Relaxed structures: Pm-3m PrB6(111) on P-3m1 HfTe2(0001)

4 cells of PrB6(111) on 9 of HfTe2(0001), with [1-10] along [11-20]; the film is strained by +1.7% and +1.7% in the plane and −1.1% along its normal. The learned potential PET-MAD placed the film on the substrate, for up to three pairs of terminations. DFT then relaxed up to 6 Å on each side of the interface, with the rest of the substrate held and the rest of the film rigid, and the same atoms of each slab alone.

The interface (120 B, 18 Hf, 20 Pr and 36 Te atoms), relaxed in r2SCAN+rVV10:
194
Lattice="11.8922 0 0 -5.9461 10.2989 0 0 0 38.4" pbc="T T F"
Te 1.979 1.141 7.487
Te 5.943 1.141 7.487
Te 9.907 1.141 7.487
Te -0.003 4.574 7.487
Te 3.961 4.574 7.487
Te 7.925 4.574 7.487
Te -1.985 8.008 7.487
Te 1.979 8.008 7.487
Te 5.943 8.008 7.487
Hf 1.978 3.424 9.242
Hf 5.942 3.424 9.242
Hf 9.906 3.424 9.242
Hf -0.004 6.857 9.242
Hf 3.96 6.857 9.242
Hf 7.924 6.857 9.242
Hf -1.986 10.29 9.242
Hf 1.978 10.29 9.242
Hf 5.942 10.29 9.242
Te -0.004 2.288 10.989
Te 3.96 2.288 10.989
Te 7.925 2.288 10.989
Te -1.986 5.721 10.989
Te 1.978 5.721 10.989
Te 5.942 5.721 10.989
Te -3.968 9.154 10.989
Te -0.004 9.154 10.989
Te 3.96 9.154 10.989
Te 1.985 8.005 14.16
Te 1.981 1.141 14.269
Te 5.928 1.179 14.277
Te 9.929 1.181 14.285
Te -0.025 4.537 14.286
Te 3.995 4.536 14.287
Te -2.024 8.003 14.279
Te 5.994 7.999 14.288
Te 7.935 4.571 14.42
Hf 0.023 6.884 15.935
Hf 3.934 6.88 15.94
Hf 1.975 10.265 15.933
Hf 1.978 3.434 16.012
Hf -1.983 10.297 16.015
Hf 5.939 10.297 16.012
Hf -1.964 3.418 16.104
Hf 5.914 3.412 16.104
Hf -3.965 6.9 16.105
Te 1.97 5.764 17.691
Te 0.023 9.139 17.692
Te 3.917 9.139 17.69
Te 7.921 2.217 17.826
Te 0.031 2.267 17.836
Te 3.919 2.27 17.831
Te -1.927 5.758 17.826
Te 5.878 5.757 17.823
Te -3.975 9.199 17.831
B 1.947 5.516 20.746
B -0.218 9.271 20.749
B 4.117 9.269 20.746
B 4.904 0.381 20.807
B 10.884 0.381 20.806
B 1.14 4.098 20.805
B 2.759 4.1 20.804
B 7.086 4.117 20.84
B 8.704 4.12 20.834
B 7.894 5.52 20.839
B -1.849 9.276 20.807
B 5.749 9.279 20.804
Pr 1.941 1.154 21.091
Pr 7.88 1.21 21.122
Pr -1.082 6.285 21.122
Pr 4.959 6.279 21.119
B -1.024 1.855 21.526
B 4.915 1.855 21.528
B -1.891 3.371 21.512
B -0.145 3.375 21.526
B 4.044 3.374 21.521
B 5.788 3.371 21.519
B -4.001 7.017 21.519
B 1.945 7.005 21.474
B -4.872 8.528 21.52
B -3.121 8.53 21.527
B 1.073 8.526 21.47
B 2.826 8.527 21.474
B 1.058 7.511 22.93
B 2.833 7.506 22.928
B 1.947 9.044 22.93
B -0.143 2.359 22.972
B 4.031 2.363 22.974
B 5.8 2.357 22.971
B 9.979 2.362 22.97
B -1.026 3.892 22.97
B 4.917 3.892 22.972
B -3.116 7.511 22.971
B 7.005 7.515 22.972
B -4.001 9.043 22.974
Pr 1.941 4.585 23.527
Pr 4.919 9.743 23.528
Pr -1.048 9.75 23.527
Pr 7.881 4.595 23.552
B 1.943 0.132 23.907
B 7.889 0.124 23.897
B 1.057 1.665 23.905
B 2.827 1.673 23.907
B 7.003 1.661 23.904
B 8.773 1.671 23.906
B -1.029 5.283 23.906
B 4.913 5.283 23.906
B -1.913 6.816 23.904
B -0.139 6.826 23.897
B 4.025 6.817 23.894
B 5.798 6.824 23.906
B 1.055 0.642 25.344
B 7.001 0.635 25.34
B 8.774 0.645 25.337
B 2.827 0.651 25.342
B 1.936 2.183 25.345
B 7.882 2.179 25.345
B -1.915 5.793 25.344
B -0.14 5.804 25.337
B 4.023 5.793 25.34
B 5.797 5.803 25.342
B -1.032 7.336 25.341
B 4.904 7.335 25.34
Pr -1.037 2.876 25.778
Pr 4.91 2.876 25.778
Pr -4.01 8.025 25.778
Pr 1.937 8.025 25.778
B 1.928 3.574 26.282
B 7.874 3.574 26.282
B 1.059 5.112 26.282
B 2.825 5.094 26.282
B 7.005 5.112 26.282
B 8.771 5.094 26.282
B -1.045 8.724 26.282
B 4.901 8.724 26.282
B -0.148 10.244 26.282
B 5.798 10.244 26.282
B -1.915 10.262 26.282
B 4.032 10.262 26.282
B 4.913 0.471 27.721
B 10.859 0.471 27.721
B 1.046 4.087 27.722
B 2.822 4.078 27.723
B 6.992 4.087 27.722
B 8.768 4.078 27.723
B 1.94 5.62 27.721
B 7.886 5.62 27.721
B -1.927 9.237 27.722
B -0.152 9.227 27.723
B 4.019 9.237 27.722
B 5.795 9.227 27.723
Pr 1.938 1.152 28.11
Pr 7.884 1.152 28.11
Pr -1.035 6.302 28.11
Pr 4.911 6.302 28.11
B -1.032 1.869 28.678
B 4.914 1.869 28.678
B -1.912 3.38 28.682
B -0.164 3.385 28.68
B 4.034 3.38 28.682
B 5.782 3.385 28.68
B -4.005 7.019 28.678
B 1.941 7.019 28.678
B -4.885 8.53 28.682
B -3.137 8.534 28.68
B 1.061 8.53 28.682
B 2.809 8.534 28.68
B -0.164 2.377 30.159
B 4.043 2.375 30.16
B 5.782 2.377 30.159
B 9.989 2.375 30.16
B -1.036 3.879 30.164
B 4.91 3.879 30.164
B -3.137 7.526 30.159
B 1.07 7.524 30.16
B 2.809 7.526 30.159
B 7.016 7.524 30.16
B -4.009 9.029 30.164
B 1.937 9.029 30.164
Pr 1.926 4.59 30.461
Pr 7.872 4.59 30.461
Pr -1.047 9.739 30.461
Pr 4.899 9.739 30.461
B 1.939 0.226 30.858
B 7.885 0.226 30.858
B 1.128 1.628 30.855
B 2.752 1.626 30.86
B 7.074 1.628 30.855
B 8.698 1.626 30.86
B -1.034 5.375 30.858
B 4.912 5.375 30.858
B -1.845 6.777 30.855
B -0.221 6.776 30.86
B 4.101 6.777 30.855
B 5.725 6.776 30.86

The strained slab of Pm-3m PrB6(111) alone (120 B and 20 Pr atoms), relaxed in r2SCAN+rVV10:
140
Lattice="11.8922 0 0 -5.9461 10.2989 0 0 0 24" pbc="T T F"
B 4.932 0.367 6.977
B 10.878 0.367 6.977
B 1.147 4.105 6.977
B 2.774 4.109 6.97
B 7.093 4.105 6.977
B 8.72 4.109 6.97
B 1.959 5.517 6.977
B 7.905 5.517 6.977
B -1.826 9.255 6.977
B -0.2 9.258 6.97
B 4.12 9.255 6.977
B 5.747 9.258 6.97
Pr 1.943 1.151 7.439
Pr 7.889 1.151 7.439
Pr -1.03 6.301 7.439
Pr 4.916 6.301 7.439
B -1.019 1.848 7.702
B 4.927 1.848 7.702
B -1.888 3.367 7.692
B -0.138 3.369 7.702
B 4.058 3.367 7.692
B 5.808 3.369 7.702
B -3.992 6.997 7.702
B 1.954 6.997 7.702
B -4.861 8.516 7.692
B -3.111 8.519 7.702
B 1.085 8.516 7.692
B 2.835 8.519 7.702
B -0.138 2.353 9.16
B 4.042 2.357 9.16
B 5.808 2.353 9.16
B 9.988 2.357 9.16
B -1.02 3.884 9.16
B 4.926 3.884 9.16
B -3.111 7.502 9.16
B 1.068 7.507 9.16
B 2.835 7.502 9.16
B 7.015 7.507 9.16
B -3.993 9.033 9.16
B 1.953 9.034 9.16
Pr 1.951 4.582 9.73
Pr 7.897 4.582 9.73
Pr -1.021 9.732 9.73
Pr 4.924 9.732 9.73
B 1.949 0.122 10.108
B 7.896 0.122 10.108
B 1.062 1.66 10.108
B 2.837 1.668 10.108
B 7.008 1.66 10.108
B 8.783 1.668 10.108
B -1.024 5.271 10.108
B 4.923 5.271 10.108
B -1.911 6.809 10.108
B -0.136 6.818 10.108
B 4.035 6.809 10.108
B 5.81 6.818 10.108
B 1.065 0.634 11.547
B 2.833 0.645 11.544
B 7.011 0.634 11.547
B 8.779 0.645 11.544
B 1.944 2.174 11.548
B 7.89 2.174 11.548
B -1.909 5.784 11.547
B -0.14 5.794 11.544
B 4.038 5.784 11.547
B 5.806 5.794 11.544
B -1.029 7.324 11.548
B 4.917 7.324 11.548
Pr -1.029 2.868 11.982
Pr 4.917 2.868 11.982
Pr -4.002 8.018 11.982
Pr 1.944 8.018 11.982
B 1.936 3.566 12.486
B 7.882 3.566 12.486
B 1.066 5.105 12.486
B 2.833 5.087 12.486
B 7.012 5.105 12.486
B 8.779 5.087 12.486
B -1.037 8.716 12.486
B 4.909 8.716 12.486
B -0.14 10.236 12.486
B 5.806 10.236 12.486
B -1.907 10.254 12.486
B 4.039 10.254 12.486
B 4.921 0.463 13.925
B 10.867 0.463 13.925
B 1.053 4.08 13.925
B 2.829 4.07 13.927
B 6.999 4.08 13.925
B 8.775 4.07 13.927
B 1.948 5.613 13.925
B 7.894 5.613 13.925
B -1.92 9.229 13.925
B -0.144 9.22 13.927
B 4.026 9.229 13.925
B 5.802 9.22 13.927
Pr 1.946 1.145 14.314
Pr 7.892 1.145 14.314
Pr -1.027 6.294 14.314
Pr 4.919 6.294 14.314
B -1.024 1.862 14.882
B 4.922 1.862 14.882
B -1.904 3.373 14.885
B -0.156 3.377 14.883
B 4.042 3.373 14.885
B 5.79 3.377 14.883
B -3.997 7.011 14.882
B 1.949 7.011 14.882
B -4.877 8.522 14.885
B -3.129 8.527 14.883
B 1.069 8.522 14.885
B 2.817 8.527 14.883
B -0.156 2.369 16.363
B 4.05 2.367 16.364
B 5.79 2.369 16.363
B 9.996 2.367 16.364
B -1.028 3.872 16.368
B 4.918 3.872 16.368
B -3.129 7.518 16.363
B 1.077 7.517 16.364
B 2.817 7.518 16.363
B 7.023 7.517 16.364
B -4.001 9.021 16.368
B 1.945 9.021 16.368
Pr 1.934 4.582 16.664
Pr 7.88 4.582 16.664
Pr -1.039 9.732 16.664
Pr 4.907 9.732 16.664
B 1.947 0.218 17.062
B 7.893 0.218 17.062
B 1.136 1.62 17.059
B 2.76 1.619 17.064
B 7.082 1.62 17.059
B 8.706 1.619 17.064
B -1.026 5.367 17.062
B 4.92 5.367 17.062
B -1.837 6.77 17.059
B -0.213 6.768 17.064
B 4.109 6.77 17.059
B 5.733 6.768 17.064
